Relaxed structures from a DFT study of the etch step *Ti + *Cl → TiCl(g) (the Ti is an adatom, and takes Cl from the terrace) on Ti(0001) with 0.8 Cl per nm² on its terrace

They can include metastable forms and reference structures, such as a clean host or a free molecule. Learned potentials proposed many of the starting structures, and made any amorphous part.

A slab (ClTi65, net moment 6.4 μB), relaxed in r2SCAN+rVV10 with the first 32 atoms held:
66
Lattice="11.7103 0 0 -5.8552 10.1414 0 0 0 22.5" pbc="T T F"
Ti 0 1.69 6
Ti 2.928 1.69 6
Ti 5.855 1.69 6
Ti 8.783 1.69 6
Ti -1.464 4.226 6
Ti 1.464 4.226 6
Ti 4.391 4.226 6
Ti 7.319 4.226 6
Ti -2.928 6.761 6
Ti 0 6.761 6
Ti 2.928 6.761 6
Ti 5.855 6.761 6
Ti -4.391 9.296 6
Ti -1.464 9.296 6
Ti 1.464 9.296 6
Ti 4.391 9.296 6
Ti 1.464 0.845 8.313
Ti 4.391 0.845 8.313
Ti 7.319 0.845 8.313
Ti 10.246 0.845 8.313
Ti 0 3.381 8.313
Ti 2.928 3.381 8.313
Ti 5.855 3.381 8.313
Ti 8.783 3.381 8.313
Ti -1.464 5.916 8.313
Ti 1.464 5.916 8.313
Ti 4.391 5.916 8.313
Ti 7.319 5.916 8.313
Ti -2.928 8.451 8.313
Ti 0 8.451 8.313
Ti 2.928 8.451 8.313
Ti 5.855 8.451 8.313
Ti 1.472 4.111 10.64
Ti -0.108 6.813 10.631
Ti 3.022 6.842 10.651
Ti -0.044 1.687 10.794
Ti 2.961 1.714 10.802
Ti 5.868 1.681 10.758
Ti 8.789 1.677 10.81
Ti 7.315 4.242 10.757
Ti -1.404 4.261 10.769
Ti 4.33 4.259 10.789
Ti -2.945 6.733 10.809
Ti 5.867 6.725 10.78
Ti 1.463 9.233 10.819
Ti -4.377 9.303 10.768
Ti -1.449 9.318 10.788
Ti 4.357 9.33 10.83
Ti 1.457 5.92 12.573
Ti 5.827 3.39 12.935
Ti 8.811 3.437 12.928
Ti 5.87 8.429 12.937
Ti 7.282 0.833 13.012
Ti 1.463 0.868 12.962
Ti 4.407 0.852 12.985
Ti 0.057 3.458 13.012
Ti 2.87 3.469 13.049
Ti -1.377 5.92 13.023
Ti 4.295 5.935 13.019
Ti 7.307 5.901 13.005
Ti 0.006 8.335 13.005
Ti -2.909 8.445 12.982
Ti 10.278 0.875 13.075
Ti 2.896 8.347 13.097
Cl 8.765 0.005 14.856
Ti 1.42 5.847 14.876

A slab (ClTi65, net moment 6.4 μB), relaxed in r2SCAN+rVV10 with the first 32 atoms held:
66
Lattice="11.7103 0 0 -5.8552 10.1414 0 0 0 22.5" pbc="T T F"
Ti 0 1.69 6
Ti 2.928 1.69 6
Ti 5.855 1.69 6
Ti 8.783 1.69 6
Ti -1.464 4.226 6
Ti 1.464 4.226 6
Ti 4.391 4.226 6
Ti 7.319 4.226 6
Ti -2.928 6.761 6
Ti 0 6.761 6
Ti 2.928 6.761 6
Ti 5.855 6.761 6
Ti -4.391 9.296 6
Ti -1.464 9.296 6
Ti 1.464 9.296 6
Ti 4.391 9.296 6
Ti 1.464 0.845 8.313
Ti 4.391 0.845 8.313
Ti 7.319 0.845 8.313
Ti 10.246 0.845 8.313
Ti 0 3.381 8.313
Ti 2.928 3.381 8.313
Ti 5.855 3.381 8.313
Ti 8.783 3.381 8.313
Ti -1.464 5.916 8.313
Ti 1.464 5.916 8.313
Ti 4.391 5.916 8.313
Ti 7.319 5.916 8.313
Ti -2.928 8.451 8.313
Ti 0 8.451 8.313
Ti 2.928 8.451 8.313
Ti 5.855 8.451 8.313
Ti 5.833 1.568 10.65
Ti 4.292 4.293 10.631
Ti 7.423 4.276 10.639
Ti 0.015 1.684 10.76
Ti 2.983 1.722 10.82
Ti 8.725 1.727 10.788
Ti -1.466 4.186 10.801
Ti 1.453 4.202 10.789
Ti 0.002 6.745 10.768
Ti 5.855 6.692 10.769
Ti -2.947 6.801 10.793
Ti 2.943 6.791 10.808
Ti -4.377 9.298 10.81
Ti -1.51 9.308 10.83
Ti 1.501 9.304 10.78
Ti 4.375 9.292 10.759
Ti 5.847 3.384 12.572
Ti 10.224 0.866 12.936
Ti 0.028 8.449 12.937
Ti 5.822 8.398 12.929
Ti 1.458 0.883 13.012
Ti 7.255 0.921 13.018
Ti 0.003 3.363 12.985
Ti 3.032 3.433 13.007
Ti 8.68 3.385 13.047
Ti 4.431 5.839 13.023
Ti 7.282 5.828 13.011
Ti -1.484 5.905 12.963
Ti 1.478 5.903 12.981
Ti 2.934 8.469 13.006
Ti 4.467 0.924 13.096
Ti -2.938 8.409 13.076
Cl 2.917 0.014 14.856
Ti 5.906 3.442 14.876

A slab (ClTi65, net moment 6.4 μB), relaxed in r2SCAN+rVV10 with the first 32 atoms held:
66
Lattice="11.7103 0 0 -5.8552 10.1414 0 0 0 22.5" pbc="T T F"
Ti 0 1.69 6
Ti 2.928 1.69 6
Ti 5.855 1.69 6
Ti 8.783 1.69 6
Ti -1.464 4.226 6
Ti 1.464 4.226 6
Ti 4.391 4.226 6
Ti 7.319 4.226 6
Ti -2.928 6.761 6
Ti 0 6.761 6
Ti 2.928 6.761 6
Ti 5.855 6.761 6
Ti -4.391 9.296 6
Ti -1.464 9.296 6
Ti 1.464 9.296 6
Ti 4.391 9.296 6
Ti 1.464 0.845 8.313
Ti 4.391 0.845 8.313
Ti 7.319 0.845 8.313
Ti 10.246 0.845 8.313
Ti 0 3.381 8.313
Ti 2.928 3.381 8.313
Ti 5.855 3.381 8.313
Ti 8.783 3.381 8.313
Ti -1.464 5.916 8.313
Ti 1.464 5.916 8.313
Ti 4.391 5.916 8.313
Ti 7.319 5.916 8.313
Ti -2.928 8.451 8.313
Ti 0 8.451 8.313
Ti 2.928 8.451 8.313
Ti 5.855 8.451 8.313
Ti -0.099 6.828 10.631
Ti 3.031 6.812 10.64
Ti 1.441 4.104 10.651
Ti -0.046 1.703 10.83
Ti 2.964 1.698 10.78
Ti 5.839 1.685 10.757
Ti 8.797 1.692 10.81
Ti 7.334 4.22 10.758
Ti -1.409 4.258 10.82
Ti 4.332 4.263 10.789
Ti -2.939 6.738 10.788
Ti 5.852 6.721 10.802
Ti 1.464 9.227 10.769
Ti -4.39 9.281 10.768
Ti -1.448 9.326 10.809
Ti 4.372 9.336 10.794
Ti 1.456 5.92 12.573
Ti 1.491 0.844 12.937
Ti 7.284 0.792 12.928
Ti 5.833 3.401 12.935
Ti 4.398 0.863 13.005
Ti 8.775 3.419 13.012
Ti 2.863 3.455 13.019
Ti 4.288 5.921 13.049
Ti 7.321 5.899 12.985
Ti -1.36 5.969 13.005
Ti -2.913 8.438 12.982
Ti 0.039 8.374 13.023
Ti 2.889 8.363 13.012
Ti 5.835 8.44 12.962
Ti 10.236 0.803 13.075
Ti 0.074 3.46 13.097
Cl 10.234 2.548 14.856
Ti 1.502 5.987 14.876

A slab (ClTi65, net moment 6.3 μB), relaxed in r2SCAN+rVV10 with the first 32 atoms held:
66
Lattice="11.7103 0 0 -5.8552 10.1414 0 0 0 22.5" pbc="T T F"
Ti 0 1.69 6
Ti 2.928 1.69 6
Ti 5.855 1.69 6
Ti 8.783 1.69 6
Ti -1.464 4.226 6
Ti 1.464 4.226 6
Ti 4.391 4.226 6
Ti 7.319 4.226 6
Ti -2.928 6.761 6
Ti 0 6.761 6
Ti 2.928 6.761 6
Ti 5.855 6.761 6
Ti -4.391 9.296 6
Ti -1.464 9.296 6
Ti 1.464 9.296 6
Ti 4.391 9.296 6
Ti 1.464 0.845 8.313
Ti 4.391 0.845 8.313
Ti 7.319 0.845 8.313
Ti 10.246 0.845 8.313
Ti 0 3.381 8.313
Ti 2.928 3.381 8.313
Ti 5.855 3.381 8.313
Ti 8.783 3.381 8.313
Ti -1.464 5.916 8.313
Ti 1.464 5.916 8.313
Ti 4.391 5.916 8.313
Ti 7.319 5.916 8.313
Ti -2.928 8.451 8.313
Ti 0 8.451 8.313
Ti 2.928 8.451 8.313
Ti 5.855 8.451 8.313
Ti 1.463 4.108 10.632
Ti -0.101 6.826 10.644
Ti 3.027 6.826 10.642
Ti -0.009 1.685 10.832
Ti 2.936 1.686 10.831
Ti 5.853 1.702 10.754
Ti 8.784 1.702 10.755
Ti 7.319 4.246 10.779
Ti -1.409 4.254 10.766
Ti 4.335 4.253 10.766
Ti -2.945 6.74 10.802
Ti 5.872 6.741 10.802
Ti 1.463 9.22 10.809
Ti -4.391 9.335 10.804
Ti -1.42 9.309 10.79
Ti 4.348 9.309 10.789
Ti 1.464 5.917 12.562
Ti 7.318 0.81 12.941
Ti 5.822 3.398 12.948
Ti 8.815 3.398 12.948
Ti 4.43 0.834 12.975
Ti 10.209 0.834 12.976
Ti 0.002 3.465 13.031
Ti 2.926 3.466 13.031
Ti -1.376 5.906 13.017
Ti 4.302 5.906 13.018
Ti 7.319 5.912 13.018
Ti -2.906 8.457 12.967
Ti 5.833 8.458 12.967
Ti 1.464 0.873 13.094
Ti 0.032 8.344 13.06
Ti 2.897 8.345 13.056
Ti 1.471 5.483 14.837
Cl 1.465 2.783 14.971

A slab (ClTi65, net moment 6.3 μB), relaxed in r2SCAN+rVV10 with the first 32 atoms held:
66
Lattice="11.7103 0 0 -5.8552 10.1414 0 0 0 22.5" pbc="T T F"
Ti 0 1.69 6
Ti 2.928 1.69 6
Ti 5.855 1.69 6
Ti 8.783 1.69 6
Ti -1.464 4.226 6
Ti 1.464 4.226 6
Ti 4.391 4.226 6
Ti 7.319 4.226 6
Ti -2.928 6.761 6
Ti 0 6.761 6
Ti 2.928 6.761 6
Ti 5.855 6.761 6
Ti -4.391 9.296 6
Ti -1.464 9.296 6
Ti 1.464 9.296 6
Ti 4.391 9.296 6
Ti 1.464 0.845 8.313
Ti 4.391 0.845 8.313
Ti 7.319 0.845 8.313
Ti 10.246 0.845 8.313
Ti 0 3.381 8.313
Ti 2.928 3.381 8.313
Ti 5.855 3.381 8.313
Ti 8.783 3.381 8.313
Ti -1.464 5.916 8.313
Ti 1.464 5.916 8.313
Ti 4.391 5.916 8.313
Ti 7.319 5.916 8.313
Ti -2.928 8.451 8.313
Ti 0 8.451 8.313
Ti 2.928 8.451 8.313
Ti 5.855 8.451 8.313
Ti 1.456 4.104 10.642
Ti -0.11 6.815 10.641
Ti 3.031 6.821 10.63
Ti -0.035 1.719 10.788
Ti 2.953 1.687 10.802
Ti 5.833 1.677 10.776
Ti 8.772 1.683 10.756
Ti 7.307 4.22 10.755
Ti -1.401 4.262 10.805
Ti 4.335 4.259 10.764
Ti -2.92 6.717 10.789
Ti 5.862 6.751 10.833
Ti 1.465 9.232 10.763
Ti -4.423 9.278 10.802
Ti -1.455 9.321 10.803
Ti 4.387 9.308 10.832
Ti 1.463 5.915 12.558
Ti 7.316 0.807 12.944
Ti 5.821 3.398 12.942
Ti 8.814 3.399 12.944
Ti 4.392 0.846 13.017
Ti 1.446 0.862 12.965
Ti 10.236 0.885 12.977
Ti 2.889 3.462 13.02
Ti 4.315 5.874 13.031
Ti 7.348 5.888 12.977
Ti -2.922 8.428 12.967
Ti 0.053 8.377 13.02
Ti 2.853 8.408 13.03
Ti 0.071 3.461 13.054
Ti -1.358 5.94 13.055
Ti 5.831 8.438 13.09
Ti 1.842 6.142 14.836
Cl 4.179 7.483 14.968

A slab (ClTi65, net moment 6.1 μB), relaxed in r2SCAN+rVV10 with the first 32 atoms held:
66
Lattice="11.7103 0 0 -5.8552 10.1414 0 0 0 22.5" pbc="T T F"
Ti 0 1.69 6
Ti 2.928 1.69 6
Ti 5.855 1.69 6
Ti 8.783 1.69 6
Ti -1.464 4.226 6
Ti 1.464 4.226 6
Ti 4.391 4.226 6
Ti 7.319 4.226 6
Ti -2.928 6.761 6
Ti 0 6.761 6
Ti 2.928 6.761 6
Ti 5.855 6.761 6
Ti -4.391 9.296 6
Ti -1.464 9.296 6
Ti 1.464 9.296 6
Ti 4.391 9.296 6
Ti 1.464 0.845 8.313
Ti 4.391 0.845 8.313
Ti 7.319 0.845 8.313
Ti 10.246 0.845 8.313
Ti 0 3.381 8.313
Ti 2.928 3.381 8.313
Ti 5.855 3.381 8.313
Ti 8.783 3.381 8.313
Ti -1.464 5.916 8.313
Ti 1.464 5.916 8.313
Ti 4.391 5.916 8.313
Ti 7.319 5.916 8.313
Ti -2.928 8.451 8.313
Ti 0 8.451 8.313
Ti 2.928 8.451 8.313
Ti 5.855 8.451 8.313
Ti 2.934 1.568 10.621
Ti 1.362 4.293 10.62
Ti 4.495 4.285 10.666
Ti 0.056 1.724 10.812
Ti 5.804 1.725 10.795
Ti 8.813 1.685 10.79
Ti -1.474 4.213 10.781
Ti 7.319 4.188 10.787
Ti 2.933 6.7 10.795
Ti -2.926 6.762 10.789
Ti 0.024 6.784 10.812
Ti 5.823 6.78 10.787
Ti -4.409 9.294 10.783
Ti -1.433 9.305 10.813
Ti 1.454 9.291 10.77
Ti 4.4 9.325 10.79
Ti 2.91 3.372 12.558
Ti 1.555 0.903 13.027
Ti 4.32 0.946 13.034
Ti 7.302 0.859 12.956
Ti 0.096 3.432 13.026
Ti 8.778 3.392 12.973
Ti 1.515 5.805 13.034
Ti -1.441 5.909 12.984
Ti 4.356 5.85 13.05
Ti 7.293 5.901 12.957
Ti 2.929 8.431 12.956
Ti 5.86 8.441 12.974
Ti -2.924 8.475 12.985
Ti 0.017 8.461 13.015
Ti 10.305 0.877 13.058
Ti 5.781 3.383 13.051
Ti 2.511 3.143 14.84
Cl 0.249 1.836 15.004
